Relaxed structures from a DFT study of a Ga vacancy near the interface of Al2O3 on GaN(0001)

They can include metastable forms and reference structures, such as a clean host or a free molecule. Learned potentials proposed many of the starting structures, and made any amorphous part.

A periodic cell (Al52Ga74H4N75O79, charge +4, net moment 1 μB), relaxed in r2SCAN:
284
Lattice="11.4785 0 0 -0.4415 11.47 0 -0.3313 -0.3754 23.6772" pbc="T T T"
N 0.793 10.124 0.035
N 8.724 2.5 0.108
N 2.522 4.032 0.058
N 10.928 4.817 0.1
N 6.547 0.175 0.228
N 0.31 1.724 0.172
N 1.688 7.08 0.225
N 7.002 8.59 0.188
N 3.914 9.422 0.174
N 10.047 7.869 0.292
N 9.162 10.907 0.288
N 7.633 5.806 0.488
N 6.688 6.437 0.528
Ga 5.145 1.415 0.686
Ga 2.114 2.18 0.704
Ga 2.523 10.696 0.749
Ga 10.469 3.034 0.793
Ga 7.281 3.512 0.819
Ga 1.232 5.258 0.803
Ga 0.323 8.435 0.847
Ga 10.955 11.369 0.808
Ga 8.311 0.715 0.865
Ga 4.226 4.173 0.858
Ga 9.831 6.121 0.942
Ga 3.245 7.871 0.936
Ga 8.671 9.109 0.927
Ga 5.701 9.807 0.855
N 5.189 1.477 2.658
N 2.118 2.231 2.659
N 10.508 2.999 2.725
N 7.405 3.749 2.708
N 4.307 4.526 2.701
N 1.224 5.289 2.73
N 2.55 10.645 2.702
N 10.966 11.403 2.738
N 8.295 0.719 2.779
N 9.632 6.042 2.803
N 3.433 7.595 2.761
N 0.359 8.355 2.765
N 8.742 9.124 2.833
N 5.653 9.891 2.775
N 6.536 6.828 3.039
Ga 6.518 0.218 3.397
Ga 3.433 0.962 3.367
Ga 0.361 1.714 3.384
Ga 8.758 2.483 3.423
Ga 5.643 3.225 3.399
Ga 2.519 3.995 3.398
Ga 10.962 4.747 3.447
Ga 7.878 5.502 3.436
Ga 4.731 6.3 3.397
Ga 1.643 7.058 3.439
Ga 3.89 9.42 3.428
Ga 0.803 10.146 3.428
Ga 9.198 10.919 3.431
Ga 10.067 7.86 3.46
Ga 6.981 8.663 3.466
N 6.524 0.206 5.325
N 3.431 0.956 5.303
N 0.356 1.713 5.32
N 8.75 2.488 5.344
N 5.647 3.246 5.311
N 2.546 4.003 5.321
N 7.865 5.527 5.349
N 4.751 6.307 5.323
N 3.873 9.378 5.341
N 10.956 4.765 5.364
N 1.668 7.06 5.352
N 10.073 7.829 5.372
N 6.978 8.622 5.387
N 0.792 10.125 5.351
N 9.196 10.905 5.357
Ga -0.078 -0.063 6.022
Ga 8.297 0.695 5.996
Ga 5.189 1.459 5.982
Ga 2.109 2.214 6
Ga 10.522 2.974 6.018
Ga 7.417 3.745 5.996
Ga 4.315 4.515 5.964
Ga 1.236 5.278 6.03
Ga 9.631 6.044 6.014
Ga 6.536 6.82 5.98
Ga 3.431 7.593 5.989
Ga 0.356 8.348 6.027
Ga 8.761 9.123 6.022
Ga 5.639 9.9 6.003
Ga 2.546 10.653 6.006
N 8.302 0.682 7.926
N 5.182 1.462 7.907
N 2.105 2.213 7.939
N 7.421 3.75 7.917
N 4.321 4.524 7.882
N 9.617 6.035 7.937
N 6.547 6.826 7.902
N 3.434 7.589 7.913
N 8.776 9.108 7.946
N 5.638 9.897 7.926
N 2.54 10.644 7.934
N -0.065 -0.081 7.959
N 10.53 2.963 7.954
N 1.229 5.273 7.973
N 0.359 8.329 7.957
Ga 5.642 3.244 8.526
Ga 4.775 6.314 8.508
Ga 6.987 8.629 8.536
Ga 6.524 0.218 8.578
Ga 3.429 0.945 8.604
Ga 8.747 2.462 8.562
Ga 2.58 3.985 8.564
Ga 10.914 4.759 8.6
Ga 7.848 5.54 8.576
Ga 1.686 7.072 8.599
Ga 10.077 7.805 8.61
Ga 3.869 9.38 8.565
Ga 0.798 10.101 8.638
Ga 9.205 10.899 8.605
Ga 0.362 1.679 8.651
N 5.64 3.259 10.439
N 4.786 6.329 10.418
N 6.506 0.256 10.512
N 3.406 0.936 10.546
N 8.749 2.465 10.484
N 2.611 3.978 10.511
N 7.821 5.541 10.522
N 10.08 7.768 10.548
N 7 8.668 10.456
N 3.861 9.387 10.494
N 9.225 10.902 10.541
N 0.359 1.645 10.633
N 10.888 4.754 10.558
N 1.706 7.042 10.566
N 0.809 10.035 10.59
Ga 1.238 5.225 10.995
Ga 10.486 2.936 11.134
Ga 7.401 3.729 11.055
Ga 4.385 4.564 11.068
Ga 6.517 6.871 11.073
Ga 3.497 7.597 11.093
Ga 8.781 9.123 11.097
Ga 5.649 9.928 11.058
Ga 8.291 0.685 11.19
Ga 5.16 1.519 11.165
Ga 2.133 2.22 11.219
Ga 2.545 10.626 11.218
Ga 9.546 6.03 11.262
Ga 0.35 8.253 11.254
Ga -0.504 11.286 11.312
H 8.342 0.667 12.726
O 1.139 5.032 12.822
O 6.58 7.375 12.838
O 4.823 1.883 12.945
O 7.325 3.361 12.872
O 4.792 4.768 12.907
O 3.886 7.502 12.892
O 9.076 8.979 12.926
O 5.367 9.993 12.872
O 1.817 2.454 13.065
O 10.405 2.997 13.065
O 9.038 6.142 13.109
O -0.246 10.723 13.108
O 2.567 10.865 13.102
O 0.24 7.878 13.16
Al 8.144 7.676 13.639
Al 5.608 3.283 13.706
Al 8.746 2.863 13.846
Al 0.5 3.609 13.766
Al 5.298 8.379 13.787
Al 4.04 6.053 13.902
Al 0.864 6.395 13.895
Al 4.196 10.898 13.896
Al 10.574 9.209 14.053
Al 1.139 11.156 14.303
Al 2.791 2.407 14.549
O 8.654 1.327 14.783
O -0.278 5.25 14.776
O 2.434 6.201 14.756
O 4.071 3.599 14.948
Al 9.366 5.727 14.854
O 6.968 8.61 14.85
O 4.239 9.414 14.94
O 5.517 0.446 15.027
O 8.995 4.002 15.137
O 5.076 6.835 15.077
O 9.673 7.616 15.08
O 0.408 0.802 15.178
O 6.622 2.951 15.212
O 0.738 9.654 15.246
O 9.453 10.225 15.239
O 3.001 0.775 15.268
Al 10.14 0.481 15.373
O 1.3 3.192 15.398
Al 7.009 1.16 15.59
O 7.564 5.936 15.633
Al 7.956 9.63 15.936
Al 6.516 7.3 16.088
Al 7.485 4.203 16.188
Al 4.482 0.824 16.482
Al -0.107 4.975 16.55
Al 2.431 6.492 16.488
Al 0.591 1.95 16.633
Al 4.311 3.953 16.64
Al 4.063 9.157 16.615
O 7.232 11.071 16.561
O 10.326 1.363 16.892
O 9.79 5.801 16.915
Al 9.645 7.598 16.944
O 2.581 8.21 16.88
Al 1.002 9.152 16.892
O 0.803 6.352 16.981
O 7.991 8.254 17.08
O 6.118 1.422 17.225
O 5.892 4.537 17.22
O 3.802 2.383 17.259
O 5.336 8.065 17.329
O 3.27 5.225 17.438
O 10.81 8.851 17.438
O -0.077 3.514 17.544
O 3.951 10.731 17.467
O 8.481 3.79 17.724
Al 9.526 2.418 18.019
Al 7.113 0.325 18.074
O 1.514 1.406 18.159
O 1.57 9.864 18.512
Al 9.11 5.353 18.551
O 8.447 1.161 18.777
Al 3.149 2.257 18.867
Al 5.9 4.544 18.954
O 9.681 7.177 18.995
Al 5.084 7.718 19.007
Al 10.252 9.285 19.085
Al 1.496 -0.038 19.238
Al 2.837 5.288 19.261
Al 4.068 10.638 19.347
O 5.888 10.727 19.255
O -0.66 11.008 19.304
Al 0.246 3.438 19.395
O 2.086 3.658 19.368
O 8.664 10.079 19.4
O 10.5 2.18 19.544
O 10.637 4.919 19.538
O 7.475 5.25 19.477
O 4.663 6.022 19.479
O 1.652 6.624 19.496
O 3.743 8.768 19.505
O 3.389 0.612 19.627
Al 9.817 0.473 19.683
O 4.812 3.34 19.661
Al 1.914 8.432 19.659
Al -0.222 6.659 19.803
Al 7.092 9.633 19.898
O 6.443 8.034 20.028
O 0.086 8.5 20.08
O 1.563 -0.274 21.148
Al 7.626 5.159 21.217
O 6.702 2.079 21.337
O 0.518 3.612 21.341
O 3.073 5.121 21.298
Al 4.595 5.912 21.305
O 3.966 10.607 21.332
O 9.281 0.627 21.432
Al 5.224 2.948 21.476
O 2.007 8.631 21.493
Al 3.17 0.462 21.64
O 3.434 2.303 21.574
O 8.868 3.931 21.613
O 5.916 4.797 21.635
O 10.787 6.342 21.57
O 7.237 9.705 21.667
Al 2.238 3.64 21.822
O 8 6.802 21.804
O 10.013 9.248 21.774
Al 0.45 9.593 21.754
Al 8.313 2.13 21.883
Al 10.582 4.553 21.852
O 4.802 7.535 21.914
Al 6.617 8.028 21.994
Al 3.648 8.978 21.977
Al 9.616 7.522 22.138
Al 8.747 10.466 22.146
H -0.046 1.324 22.828
H 6.247 -0.247 22.883
H 1.373 6.776 22.883
N 3.082 0.546 23.637
N 5.263 2.88 23.656

A periodic cell (Al52Ga74H4N75O79, net moment 1 μB), relaxed in r2SCAN:
284
Lattice="11.4785 0 0 -0.4415 11.47 0 -0.3313 -0.3754 23.6772" pbc="T T T"
N 0.798 10.096 0.046
N 8.723 2.495 0.123
N 2.484 3.966 0.09
N 10.949 4.799 0.149
N 6.537 0.198 0.245
N 0.304 1.687 0.206
N 4.502 6.212 0.163
N 3.994 9.365 0.229
N 1.605 7.104 0.296
N 9.937 7.886 0.332
N 9.137 10.896 0.291
N 7.868 5.541 0.422
N 7.144 6.497 0.547
Ga 5.138 1.471 0.695
Ga 2.133 2.178 0.72
Ga 10.469 3.017 0.807
Ga 7.272 3.631 0.769
Ga 4.278 4.491 0.786
Ga 1.255 5.257 0.821
Ga 2.584 10.61 0.765
Ga 10.945 11.33 0.811
Ga 8.297 0.736 0.865
Ga 9.743 6.077 0.939
Ga 3.48 7.572 0.854
Ga 0.284 8.4 0.866
Ga 8.428 9.099 0.919
Ga 5.846 9.766 0.857
N 5.18 1.452 2.679
N 2.103 2.201 2.687
N 10.498 2.982 2.746
N 7.39 3.729 2.716
N 4.299 4.484 2.742
N 2.537 10.626 2.72
N 8.286 0.707 2.788
N 1.227 5.267 2.761
N 9.636 6.026 2.834
N 3.42 7.577 2.789
N 0.332 8.343 2.793
N 8.706 9.103 2.841
N 5.649 9.866 2.8
N 10.945 11.38 2.75
N 6.544 6.806 2.874
Ga 4.791 6.293 3.329
Ga 6.503 0.188 3.382
Ga 3.427 0.939 3.356
Ga 0.35 1.696 3.376
Ga 8.726 2.488 3.405
Ga 5.621 3.224 3.37
Ga 2.548 3.98 3.38
Ga 10.958 4.748 3.438
Ga 7.817 5.534 3.394
Ga 1.668 7.056 3.409
Ga 10.04 7.839 3.436
Ga 3.876 9.36 3.382
Ga 0.792 10.122 3.416
Ga 9.169 10.885 3.411
Ga 6.941 8.554 3.452
N 6.516 0.192 5.334
N 3.421 0.94 5.315
N 0.345 1.694 5.332
N 5.642 3.227 5.321
N 2.535 3.982 5.338
N 4.743 6.289 5.328
N 3.863 9.364 5.34
N 8.742 2.471 5.351
N 10.948 4.747 5.378
N 7.861 5.505 5.355
N 1.654 7.046 5.359
N 10.057 7.817 5.378
N 6.967 8.607 5.406
N 0.782 10.111 5.359
N 9.185 10.888 5.361
Ga 4.311 4.511 5.935
Ga 6.522 6.795 5.938
Ga 11.388 -0.082 6.005
Ga 8.287 0.682 5.976
Ga 5.183 1.451 5.962
Ga 2.102 2.202 5.984
Ga 10.51 2.961 6.002
Ga 7.407 3.739 5.975
Ga 1.23 5.265 6.007
Ga 9.611 6.026 5.989
Ga 3.432 7.567 5.953
Ga 0.343 8.327 6.003
Ga 8.74 9.103 6.001
Ga 5.63 9.878 5.975
Ga 2.544 10.631 5.983
N 8.294 0.67 7.928
N 5.172 1.451 7.909
N 2.094 2.2 7.946
N 7.414 3.736 7.924
N 4.311 4.51 7.884
N 9.611 6.024 7.939
N 6.54 6.813 7.901
N 3.424 7.578 7.911
N 5.628 9.887 7.924
N 2.529 10.632 7.933
N -0.075 -0.093 7.962
N 10.52 2.951 7.96
N 1.219 5.261 7.978
N 0.348 8.317 7.957
N 8.769 9.097 7.951
Ga 5.631 3.234 8.51
Ga 2.572 3.977 8.548
Ga 4.768 6.302 8.484
Ga 6.975 8.615 8.51
Ga 3.86 9.366 8.541
Ga 6.513 0.205 8.558
Ga 3.421 0.932 8.587
Ga 0.351 1.668 8.638
Ga 8.737 2.451 8.551
Ga 10.906 4.75 8.587
Ga 7.84 5.531 8.557
Ga 1.679 7.06 8.579
Ga 10.067 7.792 8.594
Ga 0.789 10.087 8.62
Ga 9.194 10.885 8.591
N 5.63 3.253 10.438
N 4.779 6.321 10.412
N 6.991 8.666 10.448
N 6.496 0.251 10.504
N 3.399 0.927 10.543
N 8.742 2.454 10.488
N 2.601 3.972 10.511
N 7.815 5.536 10.524
N 10.072 7.757 10.549
N 3.853 9.38 10.484
N 9.219 10.894 10.54
N 0.349 1.636 10.637
N 10.877 4.745 10.564
N 1.697 7.032 10.566
N 0.801 10.024 10.586
Ga 7.393 3.722 11.043
Ga 1.227 5.217 10.997
Ga 5.637 9.924 11.047
Ga 10.477 2.929 11.138
Ga 4.376 4.559 11.06
Ga 6.51 6.871 11.059
Ga 3.489 7.59 11.075
Ga 8.774 9.115 11.086
Ga 8.28 0.673 11.184
Ga 5.153 1.513 11.155
Ga 2.125 2.213 11.206
Ga 2.538 10.615 11.205
Ga 9.536 6.023 11.264
Ga 0.342 8.242 11.251
Ga -0.51 11.273 11.305
H 8.31 0.633 12.72
O 1.119 5.03 12.831
O 6.576 7.389 12.828
O 4.825 1.875 12.945
O 7.317 3.369 12.866
O 4.768 4.763 12.913
O 3.878 7.513 12.88
O 9.075 8.976 12.921
O 5.347 10.01 12.866
O 1.829 2.454 13.053
O 10.399 3 13.079
O 9.034 6.148 13.128
O -0.248 10.71 13.106
O 2.556 10.851 13.091
O 0.234 7.864 13.166
Al 8.136 7.684 13.639
Al 5.601 3.282 13.718
Al 0.506 3.599 13.781
Al 5.287 8.397 13.783
Al 8.729 2.893 13.866
Al 4.035 6.071 13.896
Al 0.854 6.386 13.92
Al 4.18 10.928 13.906
Al 10.57 9.2 14.065
Al 1.138 11.138 14.303
Al 2.81 2.392 14.539
O 8.664 1.335 14.767
O -0.28 5.24 14.805
O 2.438 6.201 14.754
O 6.971 8.633 14.84
Al 9.355 5.747 14.89
O 4.237 9.436 14.939
O 5.535 0.459 15.029
O 4.105 3.562 14.968
O 5.087 6.859 15.045
O 9.674 7.637 15.095
O 3.034 0.749 15.233
O 0.424 0.794 15.171
O 6.654 2.962 15.199
O 8.98 4.026 15.153
O 0.727 9.638 15.248
O 9.447 10.245 15.226
Al 10.154 0.499 15.367
O 1.337 3.164 15.378
Al 7.024 1.175 15.589
O 7.543 5.949 15.646
Al 7.956 9.652 15.937
Al 6.508 7.326 16.089
Al 7.465 4.215 16.234
Al 4.493 0.843 16.498
Al 2.429 6.495 16.5
Al 0.621 1.959 16.644
Al -0.13 5.04 16.599
Al 4.064 9.181 16.623
O 7.246 11.097 16.569
Al 4.304 3.949 16.678
O 2.595 8.221 16.849
O 10.337 1.398 16.866
O 9.759 5.838 16.922
O 0.763 6.467 16.913
Al 0.997 9.123 16.903
Al 9.643 7.634 16.99
O 7.984 8.278 17.07
O 6.141 1.458 17.209
O 3.799 2.367 17.278
O 5.897 4.508 17.27
O 5.334 8.087 17.295
O 3.226 5.204 17.396
O -0.058 3.537 17.515
O 10.793 8.907 17.451
O 3.974 10.755 17.461
O 8.512 3.814 17.727
Al 9.58 2.461 18.018
Al 7.14 0.391 18.08
O 1.508 1.386 18.129
O 1.568 9.854 18.504
Al 9.097 5.373 18.586
O 8.491 1.203 18.761
Al 3.267 2.319 18.962
Al 5.832 4.633 19.047
O 9.694 7.227 18.991
Al 5.049 7.675 18.976
Al 10.285 9.31 19.131
Al 1.534 -0.023 19.233
O 2.107 3.68 19.324
O 4.662 6.016 19.349
O 8.687 10.126 19.344
O 5.905 10.804 19.255
O -0.632 11.03 19.34
Al 0.291 3.489 19.405
O 10.681 4.972 19.441
Al 2.932 5.309 19.386
O 3.762 8.801 19.428
Al 4.081 10.652 19.364
O 10.547 2.21 19.534
O 7.49 5.245 19.521
O 1.671 6.637 19.483
O 3.397 0.608 19.603
Al 9.849 0.509 19.693
O 4.796 3.307 19.653
Al 1.956 8.438 19.683
Al -0.208 6.673 19.829
O 6.518 8.071 19.817
Al 7.118 9.693 19.817
O 0.122 8.504 20.108
O 1.59 -0.289 21.149
O 6.721 2.132 21.307
O 0.526 3.681 21.318
O 3.114 5.095 21.257
Al 7.596 5.109 21.283
O 3.986 10.617 21.325
O 9.253 0.608 21.416
O 3.402 2.293 21.544
O 2.075 8.65 21.497
Al 5.223 2.97 21.561
O 8.904 3.921 21.606
O 5.873 4.803 21.598
O 10.726 6.332 21.567
Al 6.62 7.965 21.627
O 7.244 9.633 21.615
Al 3.171 0.458 21.697
O 9.996 9.241 21.742
O 7.966 6.821 21.767
O 4.897 7.629 21.789
Al 0.491 9.583 21.792
Al 8.31 2.133 21.922
Al 2.237 3.659 21.896
Al 10.593 4.549 21.958
Al 4.481 5.874 22.106
Al 3.703 9.009 22.065
Al 9.588 7.528 22.194
Al 8.736 10.45 22.165
H 6.225 -0.219 22.901
H -0.042 1.295 22.862
H 1.323 6.756 22.955
N 3.082 0.504 23.658
N 5.231 2.869 23.653

A periodic cell (Al52Ga74H4N75O79, charge +4, net moment 1 μB), relaxed in r2SCAN:
284
Lattice="11.4785 0 0 -0.4415 11.47 0 -0.3313 -0.3754 23.6772" pbc="T T T"
N 2.502 3.987 0.034
N 0.815 10.126 0.027
N 8.716 2.474 0.109
N 10.919 4.78 0.096
N 4.444 6.181 0.083
N 10.044 7.902 0.125
N 6.544 0.135 0.238
N 0.306 1.718 0.167
N 1.659 7.077 0.244
N 3.937 9.379 0.206
N 9.163 10.905 0.251
N 6.942 8.339 0.41
Ga 5.11 1.424 0.681
Ga 2.135 2.188 0.683
Ga 2.548 10.643 0.747
Ga 10.463 3.021 0.787
Ga 7.226 3.416 0.788
Ga 4.268 4.412 0.752
Ga 1.25 5.241 0.766
Ga 3.433 7.626 0.812
Ga 0.35 8.419 0.77
Ga 10.984 11.371 0.776
Ga 8.306 0.694 0.852
Ga 9.932 6.188 0.859
Ga 8.823 9.139 0.906
Ga 5.633 9.845 0.924
N 6.982 7.149 1.08
N 6.793 7.08 2.355
N 7.375 3.779 2.648
N 5.173 1.487 2.659
N 2.105 2.225 2.652
N 10.494 3.007 2.717
N 4.294 4.511 2.698
N 1.222 5.292 2.71
N 9.637 6.074 2.716
N 3.423 7.62 2.74
N 0.333 8.37 2.718
N 2.536 10.652 2.705
N 10.957 11.419 2.715
N 8.278 0.739 2.767
N 8.763 9.168 2.799
N 5.618 9.945 2.814
Ga 7.871 5.535 3.277
Ga 6.497 0.269 3.409
Ga 3.416 0.963 3.359
Ga 0.356 1.724 3.368
Ga 8.745 2.51 3.397
Ga 5.602 3.242 3.371
Ga 2.502 3.977 3.371
Ga 10.957 4.763 3.403
Ga 4.503 6.243 3.417
Ga 1.619 7.084 3.386
Ga 10.072 7.876 3.434
Ga 6.986 8.773 3.433
Ga 3.845 9.412 3.419
Ga 0.788 10.151 3.399
Ga 9.204 10.966 3.42
N 7.822 5.572 5.207
N 6.512 0.224 5.331
N 3.414 0.967 5.302
N 0.338 1.724 5.309
N 8.725 2.512 5.319
N 5.631 3.255 5.29
N 2.528 4.015 5.308
N 10.928 4.784 5.325
N 4.753 6.323 5.28
N 1.652 7.073 5.317
N 10.055 7.845 5.343
N 6.96 8.629 5.325
N 3.854 9.389 5.338
N 0.771 10.133 5.33
N 9.174 10.925 5.344
Ga 7.392 3.782 5.943
Ga 4.299 4.512 5.95
Ga 6.527 6.84 5.937
Ga 11.386 -0.054 6.008
Ga 8.278 0.719 5.992
Ga 5.171 1.473 5.977
Ga 2.091 2.226 5.992
Ga 10.502 2.992 5.989
Ga 1.212 5.294 5.998
Ga 9.595 6.058 5.957
Ga 3.405 7.614 5.975
Ga 0.344 8.357 6.007
Ga 8.744 9.139 5.997
Ga 5.618 9.914 5.986
Ga 2.523 10.663 5.994
N -0.086 -0.078 7.945
N 8.28 0.697 7.924
N 5.163 1.473 7.902
N 2.085 2.221 7.936
N 10.506 2.975 7.927
N 7.396 3.771 7.875
N 4.302 4.535 7.867
N 1.203 5.284 7.946
N 9.585 6.042 7.89
N 6.525 6.842 7.86
N 3.412 7.592 7.896
N 0.34 8.332 7.939
N 8.75 9.122 7.922
N 5.62 9.909 7.911
N 2.516 10.646 7.925
Ga 8.725 2.484 8.542
Ga 5.623 3.253 8.516
Ga 2.554 4.002 8.548
Ga 7.82 5.553 8.547
Ga 4.757 6.325 8.491
Ga 6.965 8.643 8.524
Ga 6.5 0.23 8.582
Ga 3.411 0.944 8.591
Ga 0.33 1.686 8.63
Ga 10.891 4.769 8.571
Ga 1.663 7.071 8.593
Ga 10.053 7.813 8.576
Ga 3.85 9.386 8.553
Ga 0.775 10.104 8.632
Ga 9.185 10.911 8.597
N 5.615 3.257 10.439
N 4.766 6.336 10.402
N 6.975 8.684 10.446
N 6.474 0.273 10.526
N 3.387 0.919 10.535
N 8.727 2.478 10.468
N 2.586 3.991 10.499
N 10.864 4.758 10.536
N 7.788 5.548 10.493
N 10.056 7.776 10.517
N 3.842 9.385 10.481
N 9.206 10.912 10.536
N 0.322 1.642 10.61
N 1.687 7.032 10.566
N 0.783 10.029 10.586
Ga 7.38 3.734 11.047
Ga 1.207 5.221 11.022
Ga 2.105 2.21 11.147
Ga 10.463 2.942 11.135
Ga 4.366 4.571 11.061
Ga 6.493 6.885 11.06
Ga 3.477 7.601 11.093
Ga 8.764 9.133 11.081
Ga 5.617 9.941 11.076
Ga 8.271 0.699 11.186
Ga 5.113 1.529 11.184
Ga 9.521 6.038 11.206
Ga 2.522 10.607 11.223
Ga 0.327 8.241 11.251
Ga -0.519 11.28 11.324
H 8.333 0.686 12.722
O 6.551 7.404 12.825
O 7.318 3.343 12.864
O 4.808 4.787 12.893
O 1.053 4.992 12.857
O 3.878 7.519 12.893
O 9.067 8.996 12.915
O 5.313 10.026 12.886
O 4.689 1.959 12.98
O 1.845 2.388 12.98
O 8.99 6.163 13.046
O 10.413 2.978 13.081
O 0.214 7.833 13.146
O -0.251 10.697 13.13
O 2.536 10.78 13.101
Al 8.109 7.713 13.613
Al 5.62 3.31 13.731
Al 0.575 3.484 13.747
Al 5.274 8.415 13.796
Al 8.74 2.855 13.876
Al 4.06 6.066 13.891
Al 0.85 6.371 13.941
Al 4.135 10.92 13.974
Al 10.578 9.188 14.055
Al 2.97 2.302 14.367
Al 1.144 11.041 14.361
Al 9.351 5.716 14.727
O 2.458 6.161 14.731
O 8.694 1.311 14.793
O 6.962 8.623 14.846
O 4.139 3.571 14.945
O -0.318 5.337 14.905
O 5.582 0.475 15.012
O 9.634 7.598 15.031
O 4.266 9.43 14.99
O 8.986 4.042 15.134
O 5.09 6.833 15.081
O 0.488 0.715 15.25
O 3.13 0.667 15.175
O 6.688 2.964 15.204
O 1.435 3.087 15.292
O 0.665 9.507 15.29
O 9.452 10.223 15.274
Al 10.206 0.487 15.394
Al 7.053 1.178 15.611
O 7.624 5.976 15.697
Al 7.914 9.681 15.925
Al 6.509 7.317 16.111
Al 7.48 4.233 16.219
Al 4.538 0.833 16.493
Al 2.517 6.521 16.454
Al 0.688 2.036 16.608
Al 4.277 3.936 16.649
O 7.226 11.099 16.585
Al -0.133 5.255 16.69
Al 4.121 9.18 16.677
O 10.385 1.56 16.8
O 0.798 6.742 16.779
Al 9.564 7.703 16.814
O 2.703 8.197 16.9
Al 0.937 8.822 16.925
O 7.965 8.324 17.093
O 6.157 1.462 17.237
O 5.878 4.524 17.235
O 3.795 2.35 17.251
O 9.825 6.028 17.304
O 3.193 5.189 17.413
O 5.381 8.059 17.371
O 0.14 3.73 17.524
O 4.044 10.762 17.497
O 10.709 8.736 17.628
O 8.533 3.818 17.718
Al 9.488 2.394 18.007
Al 7.098 0.327 18.105
O 1.513 1.42 18.165
O 1.568 9.783 18.46
O 8.481 1.13 18.748
Al 9.067 5.259 18.711
Al 3.183 2.25 18.892
Al 5.807 4.605 18.993
Al 5.106 7.662 19.061
Al 1.504 -0.096 19.169
Al 2.914 5.293 19.347
Al 10.217 9.212 19.312
O 5.921 10.752 19.329
O -0.66 10.98 19.3
Al 0.296 3.456 19.366
O 2.131 3.647 19.419
O 4.656 5.992 19.437
Al 4.104 10.644 19.378
O 10.514 2.213 19.466
O 7.445 5.189 19.54
O 1.661 6.613 19.452
O 3.802 8.793 19.504
O 3.4 0.581 19.607
O 4.805 3.293 19.646
O 10.637 4.955 19.619
O 8.65 10.13 19.577
Al 9.85 0.476 19.694
Al 1.992 8.435 19.673
O 9.611 7.374 19.834
Al -0.138 6.674 19.987
O 6.525 7.993 20.013
Al 7.077 9.622 19.983
O 0.224 8.519 20.163
O 1.594 -0.302 21.119
O 6.707 2.075 21.329
O 0.502 3.531 21.321
O 3.042 5.112 21.272
Al 7.553 5.056 21.288
O 9.289 0.64 21.436
O 4.015 10.636 21.359
Al 5.21 2.923 21.465
O 2.106 8.618 21.523
Al 3.169 0.448 21.636
O 3.435 2.274 21.564
O 8.874 3.886 21.614
O 5.856 4.744 21.692
O -0.521 6.274 21.724
O 10.072 9.296 21.73
Al 2.222 3.607 21.788
Al 10.605 4.51 21.848
Al 9.613 7.48 21.808
Al 0.52 9.578 21.755
O 7.246 9.568 21.797
Al 8.312 2.114 21.887
Al 4.471 5.865 21.925
O 7.95 6.655 21.934
O 4.87 7.603 21.859
Al 6.64 7.883 21.957
Al 3.717 9.01 22.014
Al 8.776 10.446 22.093
H -0.044 1.336 22.822
H 6.213 -0.285 22.893
H 1.326 6.722 22.9
N 3.074 0.512 23.639
N 5.229 2.834 23.66
